Relaxed structures from a DFT study of Au on W's site in free-standing monolayer 2H-WSe2

They can include metastable forms and reference structures, such as a clean host or a free molecule. Learned potentials proposed many of the starting structures, and made any amorphous part.

A slab (AuSe72W35, charge +1, net moment 4 μB), relaxed in HSE06:
108
Lattice="19.7233 0 0 -9.8616 17.0809 0 0 0 19" pbc="T T F"
Se 6.586 1.903 7.836
Se 9.861 1.903 7.831
Se 13.137 1.903 7.836
Se 8.22 4.749 7.835
Se 11.503 4.748 7.836
Se -1.647 4.809 7.803
Se 1.646 4.81 7.803
Se 4.937 4.759 7.836
Se 14.785 4.758 7.837
Se -3.291 7.603 7.834
Se 0 7.612 7.839
Se 3.29 7.604 7.834
Se 6.576 7.592 7.832
Se 9.861 7.59 7.835
Se 13.147 7.591 7.832
Se -4.92 10.426 7.833
Se -1.639 10.44 7.83
Se 1.639 10.44 7.83
Se 4.92 10.426 7.832
Se 8.214 10.427 7.835
Se 11.51 10.427 7.835
Se -6.518 13.241 7.807
Se 6.518 13.241 7.806
Se -3.265 13.273 7.836
Se 0 13.281 7.83
Se 3.265 13.273 7.836
Se -8.075 16.086 7.844
Se -4.864 16.102 7.8
Se -1.629 16.132 7.833
Se 1.629 16.132 7.834
Se 4.864 16.103 7.8
Se 8.074 16.087 7.844
Se 3.296 1.913 7.854
Se 16.427 1.913 7.855
Se 0 1.971 7.937
Se 9.862 13.269 7.852
W 9.861 0.008 9.498
W 8.225 2.85 9.498
W 11.498 2.85 9.498
W 4.95 2.863 9.499
W 14.773 2.863 9.5
W -1.695 2.983 9.503
W 1.694 2.984 9.502
W -3.287 5.713 9.5
W 0 5.713 9.501
W 3.287 5.713 9.5
W 6.578 5.702 9.499
W 9.861 5.695 9.498
W 13.144 5.701 9.499
W 4.934 8.538 9.498
W 8.215 8.535 9.498
W 11.508 8.535 9.498
W 14.789 8.538 9.499
W -1.649 8.553 9.499
W 1.648 8.553 9.499
W -6.557 11.373 9.498
W -3.278 11.377 9.498
W 0 11.388 9.498
W 3.278 11.377 9.498
W 6.557 11.373 9.497
W 9.862 11.367 9.497
W -8.122 14.132 9.497
W 8.122 14.132 9.497
W -4.908 14.221 9.498
W -1.63 14.233 9.497
W 1.63 14.233 9.498
W 4.908 14.221 9.498
Au 9.862 16.558 9.495
W -6.42 17.072 9.499
W -3.271 17.076 9.498
W 3.27 17.076 9.498
W 6.42 17.072 9.499
Se 3.298 1.912 11.146
Se 16.424 1.912 11.147
Se 0 1.982 11.076
Se 9.862 13.268 11.142
Se 8.079 16.088 11.149
Se 6.587 1.903 11.161
Se 9.861 1.903 11.165
Se 13.136 1.903 11.161
Se 8.221 4.748 11.161
Se 11.502 4.748 11.161
Se -1.648 4.812 11.2
Se 1.647 4.812 11.2
Se 4.939 4.759 11.162
Se 14.784 4.759 11.162
Se -3.291 7.605 11.165
Se 0 7.614 11.16
Se 3.291 7.605 11.164
Se 6.577 7.592 11.165
Se 9.861 7.59 11.161
Se 13.146 7.592 11.165
Se -4.92 10.426 11.163
Se -1.639 10.441 11.166
Se 1.639 10.441 11.166
Se 4.92 10.426 11.163
Se 8.214 10.428 11.16
Se 11.509 10.428 11.16
Se -6.518 13.241 11.189
Se 6.518 13.241 11.188
Se -3.265 13.273 11.159
Se 0 13.282 11.165
Se 3.265 13.273 11.159
Se -8.079 16.088 11.15
Se -4.863 16.101 11.196
Se -1.629 16.132 11.162
Se 1.629 16.132 11.162
Se 4.863 16.101 11.196

A slab (AuSe72W35, charge +1), relaxed in HSE06:
108
Lattice="19.7233 0 0 -9.8616 17.0809 0 0 0 19" pbc="T T F"
Se 0 2.073 7.691
Se 3.319 1.89 7.82
Se 6.592 1.894 7.835
Se 9.862 1.901 7.832
Se 13.132 1.895 7.836
Se 16.405 1.889 7.822
Se -1.669 4.819 7.773
Se 1.669 4.818 7.773
Se 4.947 4.762 7.82
Se 8.225 4.751 7.835
Se 11.499 4.751 7.835
Se 14.776 4.762 7.821
Se -3.297 7.615 7.826
Se 0 7.625 7.814
Se 3.297 7.615 7.826
Se 6.584 7.604 7.842
Se 13.139 7.604 7.843
Se -1.644 10.448 7.838
Se 1.644 10.448 7.838
Se 0 13.284 7.844
Se -4.882 16.093 7.839
Se -1.632 16.128 7.843
Se 1.632 16.128 7.843
Se 4.882 16.094 7.839
Se 9.862 7.603 7.854
Se -4.932 10.439 7.858
Se 4.932 10.439 7.858
Se 8.228 10.451 7.881
Se 11.496 10.451 7.881
Se -6.547 13.264 7.875
Se -3.278 13.278 7.864
Se 3.278 13.278 7.864
Se 6.547 13.264 7.875
Se 9.862 13.319 7.967
Se -8.156 16.139 8.011
Se 8.156 16.139 8.011
W -1.661 2.918 9.397
W 1.662 2.917 9.397
W 3.449 0.014 9.547
W 9.862 0.008 9.504
W 16.275 0.014 9.549
W 4.946 2.865 9.483
W 8.225 2.851 9.498
W 11.498 2.851 9.498
W 14.777 2.865 9.483
W -3.296 5.715 9.479
W 0 5.712 9.451
W 3.296 5.715 9.478
W 6.58 5.701 9.496
W 9.862 5.696 9.504
W 13.143 5.701 9.496
W -1.645 8.547 9.491
W 1.645 8.547 9.491
W 4.932 8.536 9.507
W 8.216 8.54 9.522
W 11.508 8.541 9.523
W 14.791 8.537 9.507
W -6.562 11.374 9.542
W -3.277 11.377 9.518
W 0 11.387 9.507
W 3.277 11.377 9.518
W 6.561 11.374 9.542
W -4.909 14.217 9.544
W -1.629 14.234 9.514
W 1.63 14.235 9.514
W 4.91 14.218 9.544
W -3.268 17.076 9.51
W 3.268 17.076 9.511
W 9.862 11.375 9.567
W -8.097 14.17 9.614
W 8.097 14.169 9.614
Au 9.861 16.505 9.77
Se 0 1.852 10.979
Se 3.272 1.953 11.126
Se 16.452 1.953 11.127
Se -1.635 4.754 11.117
Se 1.636 4.754 11.117
Se 0 7.584 11.141
Se 6.58 1.914 11.158
Se 9.861 1.908 11.166
Se 13.143 1.914 11.159
Se 8.218 4.747 11.162
Se 11.505 4.747 11.162
Se 4.931 4.757 11.15
Se 14.792 4.757 11.151
Se -3.28 7.589 11.159
Se 3.28 7.588 11.158
Se 6.57 7.582 11.174
Se 9.862 7.581 11.178
Se 13.154 7.582 11.174
Se -4.907 10.411 11.186
Se -1.632 10.425 11.172
Se 1.633 10.425 11.172
Se 4.907 10.411 11.186
Se 8.207 10.414 11.207
Se 11.516 10.415 11.207
Se -3.249 13.268 11.187
Se 0 13.278 11.179
Se 3.25 13.268 11.187
Se 9.862 13.266 11.241
Se -4.842 16.113 11.231
Se -1.623 16.137 11.173
Se 1.623 16.137 11.174
Se 4.842 16.114 11.232
Se -6.484 13.212 11.256
Se 6.484 13.211 11.255
Se -7.974 16.048 11.308
Se 7.975 16.046 11.309

A slab (AuSe72W35, net moment 3 μB), relaxed in HSE06:
108
Lattice="19.7233 0 0 -9.8616 17.0809 0 0 0 19" pbc="T T F"
Se -8.023 16.056 7.745
Se 8.023 16.056 7.746
Se 6.574 1.904 7.84
Se 9.862 1.902 7.835
Se 13.149 1.904 7.841
Se 8.217 4.741 7.839
Se 11.507 4.741 7.839
Se -1.643 4.796 7.85
Se 1.642 4.796 7.849
Se 4.928 4.751 7.843
Se 14.796 4.75 7.844
Se -3.284 7.602 7.837
Se 0 7.608 7.848
Se 3.284 7.602 7.837
Se 6.57 7.58 7.83
Se 9.862 7.578 7.828
Se 13.153 7.58 7.83
Se -4.912 10.417 7.822
Se -1.635 10.436 7.83
Se 1.635 10.436 7.83
Se 4.912 10.417 7.821
Se 8.208 10.413 7.812
Se 11.516 10.413 7.812
Se -6.499 13.222 7.771
Se 6.498 13.222 7.77
Se 9.862 13.249 7.794
Se -3.256 13.269 7.824
Se 0 13.281 7.826
Se 3.255 13.269 7.824
Se -4.849 16.103 7.776
Se -1.626 16.133 7.832
Se 1.626 16.133 7.832
Se 4.849 16.103 7.776
Se 3.254 1.929 7.875
Se 16.469 1.929 7.875
Se 0 1.959 7.942
Au 9.862 16.499 9.332
W -8.118 14.131 9.43
W 8.117 14.13 9.43
W 9.862 0.005 9.498
W 8.221 2.844 9.5
W 11.502 2.844 9.501
W 4.937 2.857 9.507
W 14.786 2.857 9.508
W -3.294 5.725 9.511
W 0 5.732 9.526
W 3.294 5.725 9.51
W 6.575 5.694 9.5
W 9.862 5.689 9.497
W 13.149 5.694 9.501
W 4.932 8.539 9.494
W 8.215 8.531 9.485
W 11.508 8.53 9.486
W 14.791 8.539 9.495
W -1.646 8.556 9.504
W 1.645 8.556 9.504
W -6.555 11.37 9.475
W -3.278 11.377 9.489
W 0 11.391 9.496
W 3.277 11.377 9.489
W 6.555 11.37 9.474
W 9.862 11.362 9.46
W -4.906 14.218 9.473
W -1.63 14.232 9.492
W 1.63 14.232 9.492
W 4.906 14.218 9.473
W -6.418 17.057 9.466
W -3.272 17.07 9.493
W 3.272 17.07 9.494
W 6.418 17.057 9.467
W -1.642 2.962 9.554
W 1.643 2.963 9.555
Se 3.28 1.89 11.146
Se 16.445 1.889 11.146
Se 8.22 10.434 11.134
Se 11.503 10.434 11.134
Se -6.538 13.254 11.149
Se -3.273 13.275 11.146
Se 3.273 13.275 11.145
Se 6.537 13.253 11.149
Se 9.862 13.281 11.081
Se -8.14 16.118 11.05
Se 8.14 16.117 11.05
Se 6.579 1.894 11.161
Se 9.862 1.899 11.165
Se 13.144 1.893 11.161
Se 8.22 4.744 11.16
Se 11.503 4.744 11.161
Se -1.661 4.83 11.209
Se 1.661 4.831 11.208
Se 4.936 4.752 11.169
Se 14.787 4.752 11.17
Se -3.295 7.616 11.17
Se 0 7.63 11.175
Se 3.295 7.616 11.169
Se 6.579 7.593 11.157
Se 9.862 7.591 11.151
Se 13.144 7.593 11.158
Se -4.927 10.433 11.152
Se -1.641 10.449 11.164
Se 1.642 10.449 11.163
Se 4.927 10.433 11.151
Se 0 13.284 11.161
Se -4.877 16.093 11.178
Se -1.633 16.128 11.159
Se 1.632 16.128 11.159
Se 4.878 16.093 11.178
Se 0.001 2.082 11.255

A slab (AuSe72W35, net moment 1 μB), relaxed in HSE06:
108
Lattice="19.7233 0 0 -9.8616 17.0809 0 0 0 19" pbc="T T F"
Se -7.91 16.029 7.654
Se 7.915 16.034 7.659
Se 8.204 10.419 7.825
Se 11.52 10.419 7.825
Se -6.47 13.205 7.771
Se 6.472 13.208 7.772
Se -3.241 13.263 7.848
Se 3.244 13.264 7.849
Se 9.862 13.274 7.769
Se -4.829 16.117 7.801
Se 4.834 16.119 7.803
Se 6.582 1.914 7.881
Se 9.862 1.908 7.876
Se 13.142 1.915 7.882
Se 3.272 1.957 7.913
Se 16.448 1.959 7.915
Se -1.634 4.738 7.936
Se 1.633 4.739 7.934
Se 8.218 4.75 7.879
Se 11.506 4.75 7.879
Se 4.931 4.756 7.894
Se 14.792 4.756 7.897
Se -3.276 7.581 7.886
Se 0 7.573 7.906
Se 3.277 7.582 7.886
Se 6.568 7.584 7.868
Se 9.862 7.585 7.861
Se 13.156 7.584 7.868
Se -4.901 10.407 7.852
Se -1.63 10.417 7.871
Se 1.631 10.418 7.87
Se 4.902 10.408 7.852
Se 0.001 13.271 7.861
Se -1.618 16.133 7.864
Se 1.62 16.134 7.864
Se -0.002 1.822 8.07
Au 9.865 16.495 9.181
W -8.091 14.192 9.383
W 8.093 14.194 9.384
W 3.464 0.017 9.483
W 9.862 0.004 9.535
W 16.261 0.023 9.488
W 8.225 2.853 9.541
W 11.497 2.854 9.542
W 6.581 5.704 9.545
W 9.862 5.7 9.536
W 13.141 5.704 9.546
W -4.929 8.536 9.534
W 4.93 8.537 9.534
W 8.217 8.548 9.513
W 11.507 8.548 9.514
W -6.556 11.374 9.49
W -3.273 11.375 9.521
W 0.001 11.382 9.534
W 3.275 11.375 9.521
W 6.557 11.376 9.49
W 9.862 11.39 9.455
W -4.9 14.216 9.483
W -1.627 14.231 9.524
W 1.628 14.231 9.524
W 4.902 14.217 9.484
W -3.255 17.073 9.527
W 3.256 17.073 9.529
W 1.668 2.895 9.648
W 4.948 2.861 9.558
W 14.774 2.862 9.561
W 18.05 2.892 9.649
W -3.293 5.712 9.568
W 0 5.703 9.598
W 3.293 5.712 9.566
W -1.644 8.542 9.553
W 1.644 8.542 9.553
Se 9.863 13.353 11.031
Se -8.165 16.177 10.967
Se 8.168 16.182 10.966
Se 8.233 10.468 11.147
Se 11.491 10.468 11.147
Se -6.558 13.281 11.14
Se 6.56 13.282 11.141
Se 3.328 1.883 11.222
Se 6.596 1.891 11.202
Se 9.861 1.9 11.204
Se 13.125 1.891 11.204
Se 16.392 1.886 11.228
Se 4.949 4.76 11.219
Se 8.225 4.753 11.204
Se 11.497 4.754 11.204
Se 14.774 4.761 11.221
Se -3.297 7.612 11.218
Se 0 7.618 11.231
Se 3.298 7.611 11.217
Se 6.587 7.609 11.195
Se 9.862 7.612 11.182
Se 13.137 7.61 11.195
Se -4.933 10.443 11.179
Se -1.643 10.446 11.202
Se 1.645 10.446 11.202
Se 4.934 10.444 11.178
Se -3.278 13.277 11.171
Se 0.001 13.28 11.194
Se 3.28 13.278 11.171
Se -4.869 16.092 11.19
Se -1.628 16.124 11.196
Se 1.628 16.124 11.197
Se 4.869 16.093 11.191
Se 0 2.045 11.346
Se -1.669 4.801 11.27
Se 1.669 4.802 11.27

A slab (AuSe72W35, net moment 3 μB), relaxed in HSE06:
108
Lattice="19.7233 0 0 -9.8616 17.0809 0 0 0 19" pbc="T T F"
Se -6.526 13.235 7.732
Se -8.061 16.053 7.652
Se -4.859 16.119 7.738
Se 3.275 1.931 7.805
Se 6.589 1.903 7.786
Se 9.879 1.899 7.802
Se 13.175 1.898 7.837
Se 8.229 4.743 7.793
Se 11.521 4.736 7.811
Se 14.809 4.724 7.842
Se 1.637 4.804 7.809
Se 4.935 4.757 7.793
Se -3.284 7.587 7.817
Se -0.005 7.602 7.82
Se 3.286 7.607 7.794
Se 6.577 7.587 7.786
Se 9.868 7.581 7.79
Se 13.159 7.574 7.801
Se -4.917 10.418 7.784
Se -1.639 10.434 7.795
Se 1.636 10.439 7.796
Se 4.914 10.426 7.79
Se 8.206 10.424 7.783
Se 11.511 10.42 7.775
Se 6.503 13.241 7.784
Se -3.263 13.271 7.775
Se 0.002 13.281 7.794
Se 3.267 13.279 7.81
Se 9.836 13.275 7.777
Se 8.116 16.018 7.843
Se -1.622 16.131 7.787
Se 1.644 16.132 7.812
Se 4.909 16.121 7.836
Se 16.486 1.874 7.927
Se -1.643 4.769 7.853
Se 0.039 1.934 7.99
W 4.95 2.855 9.45
W 8.22 8.533 9.448
W 11.51 8.533 9.45
W -6.561 11.373 9.434
W -3.284 11.384 9.449
W 9.863 11.368 9.432
W -8.164 14.186 9.359
W -4.917 14.226 9.413
W -1.639 14.232 9.45
W -6.502 17.057 9.366
W -3.266 17.076 9.442
W 9.86 0.001 9.464
W 8.228 2.846 9.455
W 11.511 2.843 9.479
W 14.796 2.844 9.524
W 1.714 2.994 9.538
W -3.29 5.715 9.504
W 0.004 5.731 9.508
W 3.299 5.727 9.465
W 6.582 5.697 9.452
W 9.867 5.69 9.458
W 13.155 5.691 9.48
W -4.932 8.541 9.464
W 4.935 8.538 9.453
W -1.647 8.556 9.475
W 1.647 8.555 9.467
W -0.004 11.389 9.461
W 3.275 11.376 9.463
W 6.552 11.359 9.458
W 8.126 14.107 9.472
W 1.627 14.228 9.47
W 4.897 14.211 9.487
W 3.265 17.074 9.494
W -1.617 2.954 9.578
W 6.493 17.003 9.563
Au 19.259 0.241 9.764
Se -8.253 16.149 10.956
Se 3.322 1.856 11.093
Se 6.585 1.894 11.111
Se 9.856 1.897 11.129
Se 4.947 4.749 11.116
Se 8.222 4.744 11.116
Se 11.5 4.747 11.133
Se -3.297 7.626 11.145
Se 0.003 7.64 11.146
Se 3.302 7.617 11.127
Se 6.583 7.589 11.114
Se 9.864 7.592 11.113
Se 13.144 7.6 11.128
Se -4.933 10.447 11.114
Se 1.635 10.445 11.13
Se 4.919 10.417 11.123
Se 8.227 10.427 11.107
Se 11.51 10.437 11.1
Se -1.651 10.457 11.127
Se -6.566 13.286 11.077
Se -3.295 13.288 11.1
Se -0.017 13.282 11.126
Se 3.251 13.26 11.137
Se 9.898 13.284 11.063
Se -4.926 16.118 11.084
Se -1.648 16.127 11.117
Se 1.611 16.122 11.14
Se 13.132 1.894 11.161
Se 16.436 1.892 11.194
Se -1.654 4.847 11.208
Se 14.784 4.758 11.165
Se 1.688 4.863 11.193
Se 6.51 13.207 11.164
Se 4.83 16.086 11.189
Se 0.078 2.219 11.348
Se 8.017 15.947 11.258

A slab (AuSe72W35, net moment 5 μB), relaxed in HSE06:
108
Lattice="19.7233 0 0 -9.8616 17.0809 0 0 0 19" pbc="T T F"
Se 6.581 1.898 7.837
Se 9.862 1.9 7.836
Se 13.143 1.898 7.838
Se -0.001 2.036 7.823
Se 4.935 4.75 7.837
Se 8.22 4.745 7.838
Se 11.505 4.745 7.838
Se 14.789 4.749 7.838
Se -1.65 4.801 7.817
Se 1.65 4.8 7.817
Se -3.291 7.603 7.835
Se 0 7.612 7.837
Se 3.291 7.603 7.835
Se 6.576 7.59 7.836
Se 9.862 7.59 7.838
Se 13.147 7.59 7.836
Se -4.922 10.429 7.835
Se -1.64 10.44 7.833
Se 1.64 10.44 7.833
Se 4.923 10.429 7.835
Se 8.215 10.432 7.838
Se 11.508 10.432 7.838
Se -6.528 13.251 7.818
Se -3.269 13.274 7.837
Se 0 13.281 7.833
Se 3.269 13.274 7.837
Se 6.529 13.251 7.817
Se -8.096 16.061 7.821
Se -4.878 16.109 7.817
Se -1.631 16.129 7.835
Se 1.632 16.129 7.835
Se 4.879 16.109 7.817
Se 8.1 16.064 7.825
Se 3.288 1.898 7.854
Se 16.437 1.897 7.856
Se 9.862 13.285 7.855
Au 0.01 -0.001 9.501
W 9.862 0.002 9.499
W 8.222 2.847 9.499
W 11.502 2.847 9.499
W -1.675 2.949 9.5
W 1.676 2.946 9.5
W 4.941 2.852 9.499
W 14.783 2.852 9.5
W -3.29 5.713 9.5
W 0 5.72 9.499
W 3.291 5.713 9.499
W 6.577 5.696 9.499
W 9.862 5.693 9.499
W 13.147 5.697 9.499
W 4.933 8.539 9.499
W 8.217 8.537 9.499
W 11.507 8.537 9.499
W 14.791 8.539 9.499
W -1.646 8.551 9.499
W 1.647 8.551 9.499
W -6.559 11.374 9.499
W -3.279 11.379 9.499
W 0 11.387 9.499
W 3.28 11.379 9.499
W 6.559 11.374 9.5
W 9.861 11.375 9.5
W -8.146 14.156 9.5
W -4.907 14.22 9.499
W -1.633 14.231 9.499
W 1.633 14.231 9.499
W 4.908 14.221 9.5
W 8.147 14.156 9.5
W -6.471 17.058 9.5
W -3.268 17.074 9.499
W 3.269 17.074 9.5
W 6.47 17.057 9.5
Se 3.288 1.898 11.145
Se 16.437 1.898 11.144
Se 9.862 13.284 11.145
Se 6.581 1.899 11.161
Se 9.862 1.9 11.163
Se 13.142 1.898 11.161
Se -0.001 2.036 11.177
Se 4.935 4.75 11.161
Se 8.22 4.745 11.16
Se 11.504 4.745 11.161
Se 14.789 4.75 11.161
Se -1.65 4.802 11.182
Se 1.651 4.801 11.181
Se -3.29 7.604 11.163
Se 0 7.613 11.162
Se 3.291 7.603 11.163
Se 6.576 7.59 11.162
Se 9.862 7.59 11.161
Se 13.147 7.59 11.163
Se -4.922 10.429 11.163
Se -1.64 10.44 11.165
Se 1.64 10.44 11.165
Se 4.922 10.429 11.164
Se 8.215 10.432 11.161
Se 11.508 10.432 11.161
Se -6.528 13.25 11.182
Se -3.268 13.274 11.162
Se 0 13.281 11.165
Se 3.269 13.274 11.162
Se 6.529 13.251 11.182
Se -8.095 16.061 11.179
Se -4.878 16.109 11.181
Se -1.631 16.128 11.163
Se 1.631 16.129 11.164
Se 4.878 16.109 11.183
Se 8.1 16.064 11.176

A slab (AuSe72W35, net moment 1 μB), relaxed in HSE06:
108
Lattice="19.7233 0 0 -9.8616 17.0809 0 0 0 19" pbc="T T F"
Se 6.576 1.9 7.846
Se 9.862 1.901 7.841
Se 13.148 1.9 7.846
Se 4.931 4.75 7.845
Se 8.218 4.742 7.845
Se 11.506 4.742 7.845
Se 14.792 4.75 7.845
Se -1.65 4.813 7.837
Se 1.65 4.813 7.837
Se -3.288 7.608 7.84
Se 0 7.619 7.843
Se 3.288 7.608 7.84
Se 6.573 7.584 7.84
Se 9.862 7.582 7.842
Se 13.15 7.584 7.84
Se -4.916 10.422 7.837
Se -1.637 10.441 7.837
Se 1.637 10.441 7.838
Se 4.917 10.422 7.837
Se 8.212 10.419 7.837
Se 11.512 10.419 7.836
Se -6.508 13.23 7.803
Se 6.508 13.23 7.804
Se -3.26 13.271 7.84
Se 0 13.282 7.836
Se 3.261 13.271 7.841
Se 9.862 13.261 7.849
Se -8.064 16.075 7.826
Se -4.858 16.099 7.799
Se -1.628 16.131 7.841
Se 1.628 16.131 7.841
Se 4.858 16.099 7.799
Se 8.064 16.075 7.827
Se 3.259 1.917 7.874
Se 16.464 1.917 7.875
Se 0 2.031 7.865
W 9.862 0.005 9.506
W 8.221 2.844 9.506
W 11.503 2.844 9.506
W 4.936 2.855 9.508
W 14.787 2.856 9.508
W -1.639 2.964 9.522
W 1.64 2.963 9.521
W -3.296 5.728 9.508
W 0 5.738 9.513
W 3.296 5.728 9.509
W 6.575 5.694 9.506
W 9.862 5.689 9.505
W 13.148 5.694 9.506
W 4.933 8.538 9.504
W 8.214 8.53 9.502
W 11.509 8.53 9.502
W 14.791 8.538 9.504
W -1.645 8.558 9.507
W 1.645 8.558 9.507
W -6.555 11.368 9.499
W -3.277 11.377 9.503
W 0 11.391 9.505
W 3.277 11.377 9.503
W 6.555 11.368 9.499
W 9.862 11.359 9.495
W -8.109 14.124 9.487
W 8.109 14.124 9.487
W -4.904 14.217 9.499
W -1.629 14.232 9.504
W 1.629 14.232 9.504
W 4.905 14.217 9.499
Au 9.862 16.483 9.461
W -6.418 17.056 9.497
W -3.271 17.071 9.504
W 3.271 17.071 9.504
W 6.418 17.056 9.497
Se 3.266 1.906 11.144
Se 16.457 1.906 11.144
Se 9.862 13.269 11.129
Se -8.094 16.089 11.131
Se 8.095 16.089 11.131
Se 6.577 1.897 11.167
Se 9.862 1.9 11.171
Se 13.146 1.897 11.167
Se 0 2.064 11.201
Se 8.219 4.743 11.167
Se 11.505 4.743 11.167
Se -1.655 4.824 11.19
Se 1.655 4.823 11.19
Se 4.933 4.751 11.171
Se 14.79 4.751 11.171
Se -3.291 7.613 11.173
Se 0 7.625 11.174
Se 3.291 7.613 11.173
Se 6.576 7.588 11.169
Se 9.862 7.586 11.164
Se 13.148 7.588 11.168
Se -4.921 10.426 11.167
Se -1.639 10.445 11.172
Se 1.639 10.445 11.172
Se 4.921 10.427 11.167
Se 8.215 10.425 11.16
Se 11.509 10.425 11.16
Se -6.518 13.238 11.187
Se 6.518 13.238 11.187
Se -3.265 13.272 11.163
Se 0 13.283 11.172
Se 3.266 13.272 11.163
Se -4.866 16.096 11.201
Se -1.63 16.13 11.169
Se 1.63 16.13 11.169
Se 4.866 16.096 11.201

A slab (AuSe72W35, charge -1, net moment 2 μB), relaxed in r2SCAN+rVV10:
108
Lattice="19.7951 0 0 -9.8975 17.143 0 0 0 19" pbc="T T F"
Se -7.989 16.079 7.7
Se 8.038 16.131 7.725
Se -4.918 10.442 7.844
Se 11.562 10.449 7.828
Se 4.931 10.455 7.845
Se 8.237 10.452 7.829
Se -6.497 13.249 7.774
Se -3.25 13.305 7.841
Se 0.01 13.323 7.85
Se 3.274 13.321 7.847
Se 6.524 13.275 7.781
Se 9.898 13.303 7.795
Se -4.841 16.149 7.778
Se 4.891 16.18 7.806
Se 3.242 1.93 7.909
Se 6.59 1.907 7.863
Se 9.894 1.907 7.862
Se 13.19 1.914 7.872
Se 16.494 1.962 7.886
Se -1.647 4.776 7.907
Se 1.638 4.796 7.886
Se 4.937 4.76 7.871
Se 8.241 4.756 7.866
Se 11.545 4.759 7.866
Se 14.844 4.774 7.881
Se -3.289 7.617 7.867
Se -0.001 7.62 7.882
Se 3.292 7.621 7.868
Se 6.59 7.605 7.855
Se 9.896 7.605 7.852
Se 13.203 7.607 7.859
Se -1.631 10.462 7.857
Se 1.646 10.467 7.856
Se -1.622 16.187 7.855
Se 1.642 16.191 7.856
Se -0.012 1.892 8.023
Au 9.932 16.497 9.289
W -8.123 14.176 9.419
W 8.145 14.206 9.429
W 9.904 0 9.526
W 16.343 0.048 9.5
W 8.244 2.849 9.528
W 4.945 2.859 9.535
W 11.534 2.857 9.532
W 14.832 2.872 9.547
W 3.3 5.737 9.545
W 6.592 5.712 9.529
W 9.893 5.71 9.526
W 13.187 5.718 9.535
W -4.942 8.564 9.526
W -1.65 8.58 9.539
W 1.65 8.583 9.538
W 4.949 8.57 9.523
W 8.243 8.564 9.51
W 11.549 8.566 9.511
W -6.57 11.405 9.493
W -3.281 11.411 9.515
W 0.008 11.428 9.525
W 3.293 11.42 9.516
W 6.583 11.42 9.494
W 9.901 11.412 9.471
W -4.908 14.261 9.485
W -1.626 14.277 9.517
W 1.641 14.285 9.519
W 4.936 14.275 9.493
W -6.412 17.099 9.472
W -3.279 17.123 9.516
W 3.288 17.127 9.524
W 18.09 2.911 9.605
W 1.611 2.96 9.603
W -3.304 5.745 9.551
W 0.005 5.742 9.57
Se -8.156 16.178 11.036
Se 8.204 16.234 11.018
Se 9.904 13.353 11.078
Se 3.281 1.873 11.168
Se 6.596 1.892 11.189
Se 9.89 1.902 11.196
Se 13.177 1.898 11.194
Se 16.456 1.912 11.222
Se -1.67 4.819 11.243
Se 4.95 4.759 11.202
Se 8.244 4.758 11.19
Se 11.537 4.762 11.196
Se 14.831 4.779 11.208
Se -3.304 7.639 11.21
Se 3.308 7.64 11.202
Se 6.602 7.621 11.187
Se 9.895 7.624 11.179
Se 13.189 7.626 11.189
Se 0 7.651 11.216
Se -4.941 10.47 11.179
Se -1.641 10.483 11.196
Se 1.655 10.486 11.196
Se 4.953 10.478 11.178
Se 8.256 10.483 11.154
Se 11.544 10.482 11.155
Se -6.556 13.302 11.161
Se -3.278 13.317 11.17
Se 0.008 13.33 11.191
Se 3.297 13.329 11.171
Se 6.581 13.32 11.167
Se -4.884 16.137 11.203
Se -1.633 16.181 11.186
Se 1.645 16.184 11.192
Se 4.911 16.16 11.2
Se -0.007 2.055 11.3
Se 1.667 4.84 11.255
